Relaxed point defects in AsKSm2S2 (P-3m1)

Each is one defect in a periodic cell, named by the atoms that it adds and removes. Nearby atoms may have rearranged, and its site needn't be the most stable one. Unless it was free, the lattice is the bulk crystal's, which may come from another functional.

One S vacancy (As12K12S23Sm24, net moment 1 μB), relaxed in r2SCAN+rVV10:
71
Lattice="0 0 10.6965 12.4295 7.1762 0 -12.4295 7.1762 0" pbc="T T T"
As 0.009 0.005 0.008
As -6.216 3.59 0.001
As 2.072 3.578 0.008
As -8.295 7.181 0.008
As -4.145 7.176 0.001
As 0.001 7.174 0.001
As 4.142 7.174 0.001
As 8.288 7.176 0.001
As -2.071 10.766 0.001
Sm -0.093 2.445 1.66
Sm 4.236 2.445 1.66
Sm -6.222 5.984 1.743
Sm 2.072 5.971 1.743
Sm 10.365 5.984 1.743
Sm 2.072 13.049 1.66
Sm -2.083 5.992 1.752
Sm 6.226 5.992 1.752
Sm -4.127 9.572 1.752
Sm -0.005 9.553 1.752
Sm 4.148 9.553 1.752
Sm 8.27 9.572 1.752
S -2.042 1.21 3.231
S -8.313 4.803 3.231
S -4.152 4.789 3.235
S 0.003 4.752 3.231
S 4.14 4.752 3.231
S 8.295 4.789 3.235
S -6.244 8.386 3.231
S -2.072 8.372 3.245
S 2.072 8.362 3.235
S 6.215 8.372 3.245
S 0.027 11.979 3.231
K -2.084 3.595 5.347
K 6.227 3.595 5.347
K -4.145 7.182 5.346
K -0.004 7.172 5.346
K 4.147 7.172 5.346
K 8.288 7.182 5.346
K 2.072 10.75 5.347
K -2.066 10.763 5.346
K 6.209 10.763 5.346
K 2.072 3.626 5.37
K -8.254 7.157 5.37
K 12.397 7.157 5.37
S 0.004 2.39 7.442
S 4.139 2.39 7.442
S -10.358 5.985 7.442
S -6.22 5.983 7.449
S 2.072 5.975 7.449
S 10.363 5.983 7.449
S -4.145 2.394 7.461
S -2.074 5.98 7.461
S 6.217 5.98 7.461
S -4.142 9.571 7.461
S 0.001 9.566 7.461
S 4.142 9.566 7.461
Sm 2.072 1.196 8.949
Sm -8.281 4.781 8.933
Sm -4.154 4.79 8.94
Sm 0 4.79 8.933
Sm 4.143 4.79 8.933
Sm 8.297 4.79 8.94
Sm -6.209 8.369 8.933
Sm -2.072 8.372 8.949
Sm 2.072 8.36 8.94
Sm 6.215 8.372 8.949
Sm 10.352 8.369 8.933
Sm -0.005 11.957 8.933
As -2.08 3.593 10.683
As 6.223 3.593 10.683
As 2.072 10.755 10.683
